Relaxed structures: Pnma CaMnO3(010) on C2/c BiVO4(010)

1 cell of CaMnO3(010) on 1 of BiVO4(010), with [100] along [001]; the film is strained by −2.4% and −3.2% in the plane and +2.5% along its normal. The learned potential PET-MAD placed the film on the substrate, for up to three pairs of terminations. DFT then relaxed up to 6 Å on each side of the interface, with the rest of the substrate held and the rest of the film rigid, and the same atoms of each slab alone.

The interface (8 Bi, 12 Ca, 12 Mn, 68 O and 8 V atoms), relaxed in r2SCAN+rVV10:
108
Lattice="5.1104 0 0 0.0016 5.1177 0 0 0 60.48" pbc="T T F"
O 2.406 1.825 7.819
O 0.123 3.327 7.848
V 1.275 2.559 8.774
Bi 3.843 5.098 8.806
O 0.452 1.229 9.66
O 2.111 3.873 9.672
O 3.075 1.259 10.617
O 4.592 3.86 10.618
Bi 1.28 0.001 11.52
V 3.83 2.558 11.517
O 5.068 1.871 12.457
O 2.597 3.245 12.462
O 2.556 0.724 13.549
O 0.001 4.394 13.549
V 3.833 0 14.464
Bi 1.278 2.559 14.47
O 4.546 1.271 15.386
O 3.121 3.847 15.386
O 1.991 1.271 16.454
O 0.566 3.847 16.454
V 1.278 0 17.376
Bi 3.834 2.559 17.371
O 0.001 0.724 18.292
O 2.556 4.394 18.292
O 2.555 1.835 19.331
O 0.001 3.282 19.331
V 1.278 2.559 20.247
Bi 3.833 0 20.252
O 0.565 1.288 21.169
O 1.992 3.83 21.169
O 3.12 1.288 22.236
O 4.547 3.829 22.236
Bi 1.278 0 23.153
V 3.834 2.559 23.158
O 0 1.835 24.074
O 2.557 3.282 24.074
O 2.588 0.713 25.11
O 0.019 4.374 25.106
Bi 1.252 2.629 26.003
V 3.851 0.024 26.052
O 4.509 1.342 26.951
O 3.092 3.938 26.985
O 0.535 4.07 27.758
O 1.989 1.371 28.345
V 1.137 5.083 28.929
Bi 3.753 2.484 29.12
O 4.822 0.467 29.811
O 2.156 4.047 29.854
O 3.109 1.978 31.205
O 0.504 2.497 31.401
Mn 4.678 0.906 31.722
Mn 2.055 3.492 31.711
O 3.527 4.597 32.043
O 0.987 4.963 32.088
O 2.064 3.102 33.547
Ca 4.819 3.531 33.542
Ca 2.284 0.857 33.573
O 4.58 1.287 33.56
O 3.596 4.513 35.211
O 1.04 4.989 35.199
Mn 4.636 0.919 35.444
Mn 2.081 3.466 35.443
O 3.12 1.954 35.696
O 0.565 2.432 35.687
O 4.666 0.602 37.323
Ca 1.904 0.951 37.323
Ca 4.457 3.439 37.322
O 2.1 3.78 37.323
O 3.129 1.965 38.972
O 0.575 2.4 38.974
Mn 4.621 0.899 39.222
Mn 2.066 3.458 39.222
O 3.555 4.519 39.469
O 1.003 4.949 39.473
Ca 2.228 0.845 41.121
O 4.577 1.196 41.121
O 2.032 3.135 41.121
Ca 4.786 3.478 41.121
O 3.555 4.519 42.771
O 1.003 4.95 42.769
Mn 4.621 0.9 43.02
Mn 2.067 3.457 43.02
O 3.13 1.965 43.271
O 0.576 2.399 43.267
O 4.666 0.602 44.919
Ca 1.904 0.951 44.919
Ca 4.457 3.439 44.919
O 2.1 3.78 44.919
O 3.129 1.965 46.568
O 0.575 2.4 46.571
Mn 4.621 0.899 46.818
Mn 2.066 3.458 46.818
O 3.555 4.519 47.066
O 1.003 4.949 47.069
Ca 2.22 0.871 48.723
O 4.587 1.168 48.723
O 2.036 3.187 48.726
Ca 4.777 3.485 48.722
O 3.606 4.478 50.465
O 1.051 4.995 50.463
Mn 4.625 0.905 50.672
Mn 2.07 3.448 50.67
O 3.089 1.915 50.801
O 0.532 2.439 50.799
Ca 1.952 0.86 52.449
Ca 4.507 3.489 52.45
O 4.649 0.742 52.566
O 2.094 3.613 52.564

The strained slab of Pnma CaMnO3(010) alone (12 Ca, 12 Mn and 36 O atoms), relaxed in r2SCAN+rVV10:
60
Lattice="5.1104 0 0 0.0016 5.1177 0 0 0 34.56" pbc="T T F"
O 3.153 1.96 6.77
O 0.598 2.424 6.772
Mn 4.686 0.981 7.115
Mn 2.133 3.404 7.116
O 3.546 4.567 7.205
O 0.991 4.936 7.205
Ca 2.258 0.84 8.786
Ca 4.814 3.546 8.788
O 4.621 1.248 8.903
O 2.07 3.137 8.903
O 3.631 4.499 10.535
O 1.076 5.005 10.531
Mn 4.653 0.911 10.789
Mn 2.097 3.475 10.79
O 3.133 1.946 11.018
O 0.576 2.442 11.015
O 4.689 0.604 12.655
Ca 1.928 0.953 12.655
Ca 4.48 3.44 12.654
O 2.123 3.782 12.654
O 3.153 1.967 14.303
O 0.598 2.402 14.306
Mn 4.645 0.901 14.553
Mn 2.09 3.459 14.553
O 3.578 4.521 14.801
O 1.026 4.95 14.805
Ca 2.252 0.846 16.452
O 4.6 1.198 16.453
O 2.056 3.137 16.453
Ca 4.81 3.48 16.452
O 3.579 4.521 18.103
O 1.027 4.951 18.101
Mn 4.645 0.901 18.351
Mn 2.09 3.459 18.351
O 3.153 1.967 18.602
O 0.6 2.401 18.599
O 4.689 0.604 20.251
Ca 1.928 0.953 20.251
Ca 4.48 3.44 20.25
O 2.123 3.782 20.251
O 3.153 1.967 21.899
O 0.598 2.402 21.902
Mn 4.645 0.901 22.149
Mn 2.09 3.459 22.15
O 3.578 4.521 22.397
O 1.026 4.95 22.401
Ca 2.244 0.872 24.054
O 4.611 1.169 24.055
O 2.059 3.188 24.058
Ca 4.8 3.486 24.053
O 3.63 4.48 25.797
O 1.075 4.996 25.794
Mn 4.648 0.907 26.003
Mn 2.094 3.45 26.001
O 3.112 1.917 26.133
O 0.556 2.441 26.131
Ca 1.976 0.862 27.781
Ca 4.531 3.491 27.781
O 4.672 0.743 27.897
O 2.118 3.614 27.895

The interface (8 Bi, 12 Ca, 12 Mn, 68 O and 8 V atoms), relaxed in r2SCAN+rVV10:
108
Lattice="5.1104 0 0 0.0016 5.1177 0 0 0 60.48" pbc="T T F"
O 2.017 1.145 7.804
O 0.517 3.979 7.809
V 1.276 0.001 8.746
Bi 3.841 2.563 8.78
O 2.606 4.291 9.632
O 5.075 0.831 9.652
O 2.585 1.801 10.591
O 5.09 3.321 10.585
V 1.279 2.558 11.487
Bi 3.837 5.117 11.489
O 0.594 1.327 12.433
O 1.96 3.794 12.427
O 3.12 1.288 13.535
O 4.547 3.829 13.535
Bi 1.278 0 14.452
V 3.834 2.559 14.457
O 0 1.835 15.373
O 2.557 3.282 15.373
O 2.556 0.724 16.411
O 0.001 4.394 16.411
V 3.833 0 17.327
Bi 1.278 2.559 17.332
O 4.546 1.271 18.249
O 3.121 3.847 18.249
O 1.991 1.271 19.317
O 0.566 3.847 19.317
V 1.278 0 20.239
Bi 3.834 2.559 20.234
O 0.001 0.724 21.155
O 2.556 4.394 21.155
O 2.555 1.835 22.193
O 0.001 3.282 22.193
Bi 3.833 0 23.114
V 1.278 2.559 23.11
O 0.565 1.288 24.031
O 1.992 3.83 24.031
O 3.091 1.295 25.074
O 4.534 3.802 25.104
Bi 1.359 0.049 25.965
V 3.867 2.54 26.055
O 0.11 1.852 26.903
O 2.675 3.322 26.995
O 2.842 0.796 27.673
O 0.004 4.262 28.298
V 3.762 0.092 28.867
Bi 1.223 2.643 29.109
O 4.454 1.394 29.771
O 2.547 4.433 29.819
O 0.591 3.197 31.191
O 3.083 2.651 31.58
Mn 4.637 1.689 31.709
Mn 2.183 4.247 31.732
O 1.039 0.591 31.881
O 3.597 0.197 32.089
Ca 2.273 1.623 33.544
O 4.728 2.019 33.555
O 2.029 3.917 33.574
Ca 4.868 4.289 33.569
O 3.639 0.162 35.206
O 1.086 0.648 35.247
Mn 4.677 1.685 35.456
Mn 2.117 4.241 35.459
O 3.154 2.718 35.672
O 0.601 3.205 35.708
O 4.695 1.378 37.335
Ca 1.942 1.719 37.335
Ca 4.501 4.207 37.335
O 2.153 4.555 37.336
O 3.171 2.757 38.987
O 0.615 3.192 38.984
Mn 4.662 1.7 39.234
Mn 2.108 4.259 39.234
O 3.598 0.209 39.485
O 1.039 0.639 39.482
Ca 2.271 1.68 41.133
O 4.628 2.022 41.133
O 2.063 3.961 41.133
Ca 4.825 4.313 41.133
O 3.598 0.208 42.782
O 1.04 0.639 42.784
Mn 4.662 1.7 43.032
Mn 2.108 4.258 43.032
O 3.172 2.758 43.28
O 0.616 3.192 43.283
O 4.695 1.378 44.931
Ca 1.942 1.719 44.931
Ca 4.501 4.207 44.931
O 2.153 4.555 44.932
O 3.171 2.757 46.583
O 0.615 3.192 46.58
Mn 4.662 1.7 46.83
Mn 2.108 4.259 46.83
O 3.598 0.209 47.082
O 1.039 0.639 47.078
Ca 2.262 1.673 48.734
O 4.632 1.971 48.739
O 2.074 3.99 48.736
Ca 4.817 4.287 48.735
O 3.646 0.163 50.475
O 1.091 0.68 50.478
Mn 4.666 1.71 50.682
Mn 2.111 4.252 50.684
O 3.129 2.718 50.812
O 0.575 3.243 50.814
Ca 1.992 1.668 52.462
Ca 4.549 4.297 52.462
O 4.69 1.545 52.576
O 2.136 4.416 52.578

The interface (8 Bi, 12 Ca, 12 Mn, 68 O and 8 V atoms), relaxed in r2SCAN+rVV10:
108
Lattice="5.1104 0 0 0.0016 5.1177 0 0 0 60.48" pbc="T T F"
O 2.406 1.825 7.513
O 0.123 3.327 7.542
V 1.275 2.559 8.468
Bi 3.843 5.098 8.499
O 0.452 1.229 9.354
O 2.111 3.873 9.365
O 3.075 1.259 10.31
O 4.592 3.86 10.311
Bi 1.28 0.001 11.214
V 3.83 2.558 11.21
O 5.068 1.871 12.15
O 2.597 3.245 12.155
O 2.556 0.724 13.242
O 0.001 4.394 13.242
V 3.833 0 14.158
Bi 1.278 2.559 14.163
O 4.546 1.271 15.08
O 3.121 3.847 15.08
O 1.991 1.271 16.148
O 0.566 3.847 16.148
V 1.278 0 17.069
Bi 3.834 2.559 17.064
O 0.001 0.724 17.986
O 2.556 4.394 17.986
O 2.555 1.835 19.024
O 0.001 3.282 19.024
Bi 3.833 0 19.945
V 1.278 2.559 19.94
O 0.565 1.288 20.862
O 1.992 3.83 20.862
O 3.12 1.288 21.93
O 4.547 3.829 21.93
Bi 1.278 0 22.847
V 3.834 2.559 22.852
O 0 1.835 23.768
O 2.557 3.282 23.768
O 2.584 0.701 24.86
O 5.078 4.429 24.877
Bi 1.287 2.543 25.748
V 3.826 5.113 25.814
O 4.605 1.294 26.721
O 3.096 3.778 26.694
O 2.119 1.236 27.609
O 0.475 3.792 27.741
Bi 3.849 2.516 28.509
V 1.306 0.001 28.571
O 0.202 0.87 29.506
O 2.495 4.401 29.506
O 2.725 1.637 31.729
O 0.124 3.809 31.746
Ca 0.306 1.435 31.859
Ca 2.834 4.016 31.859
O 4.251 0.43 33.486
O 1.689 5.038 33.469
Mn 2.722 1.455 33.6
Mn 0.154 3.999 33.601
O 1.185 2.474 33.825
O 3.734 2.987 33.842
Ca 5.11 1.474 35.544
Ca 2.548 3.985 35.548
O 2.742 1.171 35.57
O 0.19 4.287 35.571
O 1.225 2.515 37.18
O 3.781 2.95 37.183
Mn 2.717 1.448 37.43
Mn 0.162 4.007 37.43
O 4.207 0.381 37.681
O 1.651 5.069 37.678
Ca 0.324 1.394 39.329
O 2.673 1.746 39.329
O 0.128 3.685 39.329
Ca 2.882 4.028 39.329
O 4.208 0.382 40.978
O 1.651 5.068 40.98
Mn 2.717 1.449 41.228
Mn 0.163 4.007 41.228
O 1.226 2.515 41.479
O 3.782 2.949 41.476
O 2.761 1.152 43.128
Ca 0 1.501 43.127
Ca 2.553 3.988 43.127
O 0.196 4.33 43.127
O 1.225 2.515 44.776
O 3.781 2.95 44.779
Mn 2.717 1.448 45.026
Mn 0.162 4.007 45.026
O 4.207 0.381 45.278
O 1.651 5.069 45.274
Ca 0.324 1.394 46.925
O 2.673 1.746 46.925
O 0.128 3.685 46.926
Ca 2.882 4.028 46.925
O 4.222 0.384 48.599
O 1.669 5.044 48.601
Mn 2.721 1.437 48.827
Mn 0.167 3.991 48.825
O 1.213 2.482 49.077
O 3.769 2.946 49.072
O 2.754 1.143 50.736
O 0.197 4.286 50.736
Ca 0.026 1.494 50.816
Ca 2.581 3.932 50.815
O 1.274 2.527 52.485
O 3.825 2.903 52.489
Mn 2.704 1.371 52.594
Mn 0.149 4.056 52.593
O 4.249 0.428 52.917
O 1.693 5.001 52.917

The strained slab of Pnma CaMnO3(010) alone (12 Ca, 12 Mn and 36 O atoms), relaxed in r2SCAN+rVV10:
60
Lattice="5.1104 0 0 0.0016 5.1177 0 0 0 34.56" pbc="T T F"
O 2.687 1.594 6.691
O 0.134 3.862 6.69
Ca 0.27 1.485 6.853
Ca 2.826 3.971 6.853
O 4.254 0.443 8.452
O 1.701 5.013 8.454
Mn 2.705 1.439 8.584
Mn 0.15 4.016 8.585
O 1.156 2.457 8.765
O 3.712 2.998 8.764
O 2.736 1.181 10.523
Ca 5.106 1.474 10.538
Ca 2.55 3.979 10.538
O 0.178 4.274 10.521
O 1.219 2.513 12.16
O 3.775 2.948 12.163
Mn 2.711 1.447 12.41
Mn 0.156 4.005 12.411
O 4.201 0.379 12.662
O 1.644 5.067 12.658
Ca 0.317 1.392 14.309
O 2.666 1.744 14.31
O 0.122 3.683 14.31
Ca 2.876 4.026 14.309
O 4.201 0.38 15.958
O 1.645 5.066 15.96
Mn 2.711 1.447 16.209
Mn 0.156 4.005 16.209
O 1.219 2.513 16.46
O 3.776 2.947 16.456
O 2.755 1.15 18.108
Ca 5.104 1.499 18.108
Ca 2.546 3.986 18.107
O 0.189 4.328 18.108
O 1.219 2.513 19.756
O 3.775 2.948 19.759
Mn 2.711 1.447 20.006
Mn 0.156 4.005 20.007
O 4.201 0.379 20.258
O 1.644 5.067 20.254
Ca 0.317 1.392 21.906
O 2.666 1.744 21.906
O 0.122 3.683 21.906
Ca 2.876 4.026 21.905
O 4.215 0.382 23.58
O 1.662 5.042 23.582
Mn 2.714 1.435 23.807
Mn 0.161 3.99 23.806
O 1.207 2.481 24.057
O 3.762 2.945 24.052
O 2.747 1.141 25.716
O 0.19 4.284 25.717
Ca 0.019 1.492 25.796
Ca 2.574 3.93 25.795
O 1.267 2.525 27.465
O 3.819 2.901 27.469
Mn 2.698 1.369 27.574
Mn 0.142 4.054 27.574
O 4.242 0.426 27.898
O 1.687 4.999 27.897
